Relaxed point defects in AgCa2LaF8 (I4/mmm)

Each is one defect in a periodic cell, named by the atoms that it adds and removes. Nearby atoms may have rearranged, and its site needn't be the most stable one. Unless it was free, the lattice is the bulk crystal's, which may come from another functional.

Se in place of one F atom (Ag5Ca10F39La5Se, charge -1), loosely relaxed in r2SCAN:
60
Lattice="8.3529 2.7843 -5.6569 -2.7843 8.3529 -5.6569 8.3529 2.7843 5.6569" pbc="T T T"
Ag 5.579 11.133 -11.293
Ca 8.457 11.033 -8.593
Ca 5.574 8.347 -8.525
F 10.209 12.21 -7.493
F 4.221 6.948 -7.189
F 6.9 6.897 -7.166
F 6.857 9.741 -7.211
F 4.197 9.74 -7.126
F 9.759 9.694 -7.115
La 5.545 5.603 -5.695
Ag 8.308 8.383 -5.689
La 11.122 11.148 -5.657
Ag 2.81 8.373 -5.642
La 5.543 11.076 -5.605
F 9.733 6.926 -4.311
F 6.863 4.241 -4.214
F 9.722 4.17 -4.247
F -1.303 6.866 -4.207
F 1.413 6.856 -4.214
F 4.206 6.911 -4.168
F 6.852 6.955 -4.211
F 6.898 9.693 -4.169
F 9.773 9.792 -4.154
F 12.488 9.788 -4.205
F 4.262 4.278 -4.059
F 9.866 12.441 -4.067
F 12.5 12.481 -4.137
F 4.182 9.775 -4.045
Ca 8.258 5.639 -2.933
Ca 11.122 8.392 -2.881
Ca 5.604 2.759 -2.78
Ca 2.764 5.577 -2.774
Ca 5.54 8.352 -2.784
Ca 8.349 11.112 -2.789
F 9.44 7.351 -1.841
F 12.591 7.091 -1.553
F 4.116 1.474 -1.495
F 1.406 4.104 -1.504
F 4.114 4.141 -1.472
F 6.99 4.07 -1.53
F 4.085 6.994 -1.49
F 6.892 6.96 -1.481
F 15.234 6.997 -1.506
F 7.063 9.652 -1.51
F 1.418 1.417 -1.407
F 9.743 9.818 -1.406
F 4.318 9.674 -1.321
Se 10.122 4.515 -1.241
La 2.746 2.776 -0.004
Ag 5.561 5.535 -0.025
La 8.361 8.292 -0.036
Ag 11.358 5.77 0.339
F 4.116 1.434 1.372
F 4.089 4.148 1.48
F 6.918 4.128 1.454
F 6.987 6.972 1.473
F 9.648 7.035 1.585
F 9.525 3.939 1.768
Ca 5.532 2.825 2.789
Ca 8.324 5.532 2.836

Se in place of one F atom (Ag5Ca10F39La5Se, charge +1), loosely relaxed in r2SCAN:
60
Lattice="8.3529 2.7843 -5.6569 -2.7843 8.3529 -5.6569 8.3529 2.7843 5.6569" pbc="T T T"
Ca 8.347 10.848 -8.826
Ca 5.534 8.314 -8.54
F 6.832 9.769 -7.28
F 9.751 9.838 -7.252
F 6.875 6.903 -7.158
F 4.195 7 -7.153
F 9.798 12.516 -7.184
F 4.159 10.093 -7.115
Ag 8.348 8.407 -5.773
La 5.494 5.594 -5.675
Ag 2.786 8.362 -5.689
La 11.089 11.093 -5.631
La 5.653 10.974 -5.503
F 9.828 6.988 -4.353
F -1.436 6.777 -4.32
F 1.39 6.774 -4.339
F 6.843 7.018 -4.318
F 9.706 4.167 -4.245
F 1.342 9.709 -4.166
F 9.753 9.773 -4.164
F 12.462 9.767 -4.198
F 9.744 12.444 -4.162
F 12.433 12.458 -4.159
F 4.177 4.27 -4.092
F 4.182 6.9 -4.131
F 4.198 9.729 -4.123
F 6.958 9.674 -4.096
F 1.176 4.3 -3.957
F 6.792 4.293 -3.987
Ca 8.333 5.779 -3.134
Ca 5.472 2.712 -2.89
Ca 11.135 8.372 -2.866
Ca 2.772 5.59 -2.763
Ca 5.492 8.308 -2.784
Ca 8.328 11.074 -2.749
F 9.524 7.181 -1.764
F 6.884 6.878 -1.594
F 4.111 1.406 -1.517
F 1.494 4.104 -1.459
F 4.254 4.103 -1.466
F 15.215 6.984 -1.457
F 12.556 7.066 -1.509
F 6.943 9.617 -1.468
F 4.046 9.674 -1.467
F 1.402 1.397 -1.383
F 4.087 6.964 -1.426
F 9.68 9.714 -1.443
Se 10.58 4.475 -1.316
F 8.399 4.544 -1.246
La 8.289 8.207 -0.095
La 2.817 2.741 -0.006
Ag 5.593 5.501 -0.004
Ag 16.606 5.549 -0.005
Ag 10.979 5.861 0.505
F 6.97 4.063 1.435
F 4.135 4.102 1.486
F 6.937 6.909 1.463
F 9.586 4.015 1.721
Ca 5.554 2.807 2.806
Ca 8.288 5.524 2.907

Se in place of one F atom (Ag5Ca10F39La5Se, charge +3), loosely relaxed in r2SCAN:
60
Lattice="8.3529 2.7843 -5.6569 -2.7843 8.3529 -5.6569 8.3529 2.7843 5.6569" pbc="T T T"
Ca 8.488 10.824 -8.582
Ca 5.573 8.37 -8.492
F 4.197 6.853 -7.252
F 9.769 12.506 -7.321
F 6.971 9.828 -7.178
F 9.898 9.802 -7.171
F 6.909 6.972 -7.115
F 4.256 9.773 -7.146
Ag 2.749 8.32 -5.756
La 5.525 5.643 -5.691
Ag 8.395 8.324 -5.696
La 5.607 11.101 -5.681
La 11.238 11.131 -5.682
F 6.937 4.223 -4.287
F 1.42 6.822 -4.284
F 4.198 9.798 -4.32
F 9.784 9.753 -4.288
F 4.259 4.21 -4.195
F 9.694 6.55 -4.23
F 4.179 6.95 -4.216
F -1.358 6.99 -4.241
F 6.816 6.995 -4.248
F 6.932 9.758 -4.22
F 12.516 9.826 -4.23
F 12.553 12.518 -4.222
F 9.88 12.379 -4.127
Ca 11.137 8.484 -3.012
Ca 5.646 2.747 -2.851
Ca 2.849 5.58 -2.857
Ca 8.027 5.644 -2.943
Ca 5.523 8.408 -2.889
Ca 8.353 11.031 -2.796
F 9.691 4.095 -2.092
Se 11.078 5.514 -1.668
F 9.672 6.91 -1.654
F 4.127 1.398 -1.551
F 4.226 4.137 -1.558
F 1.476 4.171 -1.555
F 15.086 7.046 -1.597
F 9.672 9.552 -1.563
F 4.04 9.734 -1.617
F 7.083 4.114 -1.531
F 4.197 7.016 -1.519
F 12.414 6.954 -1.523
F 6.986 7.053 -1.543
F 6.952 9.714 -1.492
F 1.351 1.46 -1.298
La 2.866 2.856 -0.159
Ag 5.601 5.586 -0.043
La 8.265 8.348 0.001
Ag 11.048 5.422 0.687
F 3.827 1.355 1.424
F 7.036 4.169 1.358
F 4.119 4.155 1.471
F 6.967 7.04 1.502
F 9.612 7.011 1.506
F 9.608 4.011 1.722
Ca 5.688 2.817 2.602
Ca 8.273 5.596 2.884
Ag 8.268 2.784 5.552

Se in place of one F atom (Ag5Ca10F39La5Se, atomic moments summing to 0.8 μB), loosely relaxed in r2SCAN:
60
Lattice="8.3529 2.7843 -5.6569 -2.7843 8.3529 -5.6569 8.3529 2.7843 5.6569" pbc="T T T"
Ca 8.493 10.991 -8.574
Ca 5.585 8.347 -8.522
F 10.16 12.248 -7.406
F 4.23 6.924 -7.209
F 6.923 6.924 -7.16
F 6.856 9.78 -7.21
F 4.179 9.723 -7.111
F 9.789 9.693 -7.104
La 5.561 5.64 -5.69
Ag 8.321 8.402 -5.689
Ag 8.376 2.819 -5.595
Ag 2.794 8.344 -5.648
La 5.491 11.036 -5.599
La 11.184 11.119 -5.649
F 9.717 6.924 -4.328
F 6.869 4.269 -4.219
F 1.409 6.81 -4.184
F -1.306 6.894 -4.21
F 4.201 6.905 -4.172
F 6.844 7.004 -4.214
F 6.889 9.746 -4.165
F 12.526 9.767 -4.209
F 9.823 12.504 -4.177
F 9.743 4.196 -4.073
F 4.271 4.262 -4.073
F 9.8 9.825 -4.145
F 12.491 12.48 -4.119
F 4.161 9.765 -4.047
Ca 8.2 5.701 -2.943
Ca 11.128 8.397 -2.882
Ca 5.607 2.764 -2.78
Ca 2.799 5.561 -2.768
Ca 5.535 8.367 -2.785
Ca 8.348 11.113 -2.805
F 9.466 7.334 -1.81
F 1.439 4.08 -1.55
F 4.092 1.479 -1.549
F 7.02 4.066 -1.54
F 4.11 7.001 -1.502
F 6.893 6.977 -1.472
F 12.536 7.035 -1.452
F 15.221 7.024 -1.508
F 7.049 9.673 -1.514
F 1.398 1.398 -1.423
F 4.134 4.133 -1.433
F 9.731 9.819 -1.411
Se 10.096 4.51 -1.25
F 4.307 9.708 -1.323
La 2.747 2.755 0.005
Ag 5.576 5.523 -0.004
La 8.347 8.327 -0.048
Ag 11.35 5.758 0.343
F 4.108 1.393 1.382
F 4.078 4.11 1.522
F 6.953 4.116 1.469
F 7.024 6.989 1.48
F 9.714 6.976 1.477
F 9.635 4.053 1.621
Ca 5.542 2.821 2.82
Ca 8.334 5.541 2.827

Se in place of one F atom (Ag5Ca10F39La5Se, charge +2, atomic moments summing to 0.9 μB), loosely relaxed in r2SCAN:
60
Lattice="8.3529 2.7843 -5.6569 -2.7843 8.3529 -5.6569 8.3529 2.7843 5.6569" pbc="T T T"
Ca 8.366 10.811 -8.828
Ca 5.544 8.314 -8.536
F 6.84 9.808 -7.28
F 6.902 6.923 -7.154
F 4.198 6.972 -7.168
F 9.754 9.841 -7.241
F 4.159 10.089 -7.088
Ag 8.356 8.425 -5.78
La 5.519 5.631 -5.677
Ag 2.761 8.338 -5.694
La 11.112 11.074 -5.624
La 5.635 10.954 -5.478
F 9.808 7.004 -4.371
F 1.368 6.701 -4.31
F -1.449 6.792 -4.324
F 6.835 7.064 -4.327
F 9.709 4.167 -4.15
F 1.322 9.685 -4.17
F 12.467 9.753 -4.194
F 4.183 4.267 -4.063
F 4.168 6.903 -4.15
F 4.167 9.723 -4.118
F 6.944 9.694 -4.082
F 9.751 9.815 -4.141
F 12.423 12.45 -4.141
F 6.8 4.309 -3.987
Ca 8.303 5.828 -3.141
Ca 5.496 2.713 -2.867
Ca 2.77 5.583 -2.777
Ca 5.467 8.316 -2.781
Ca 11.116 8.383 -2.846
Ca 8.307 11.075 -2.741
F 9.56 7.14 -1.718
F 4.094 1.407 -1.551
F 6.875 6.879 -1.61
F 1.502 4.09 -1.539
F 12.492 4.169 -1.516
F 15.183 7.003 -1.471
F 6.905 9.634 -1.467
F 1.377 1.387 -1.385
F 4.269 4.091 -1.427
Se 10.508 4.479 -1.354
F 4.084 6.959 -1.438
F 12.461 6.998 -1.357
F 4.011 9.693 -1.45
F 9.656 9.708 -1.434
F 8.48 4.623 -1.191
La 8.258 8.206 -0.11
La 2.807 2.74 -0.01
Ag 5.591 5.496 0.028
Ag 16.599 5.58 0.018
Ag 11.231 5.814 0.407
F 12.512 4.172 1.414
F 6.998 4.052 1.458
F 6.958 6.918 1.481
F 9.622 6.921 1.479
F 4.105 4.082 1.559
F 9.687 4.084 1.614
Ca 5.55 2.798 2.818
Ca 8.313 5.525 2.874
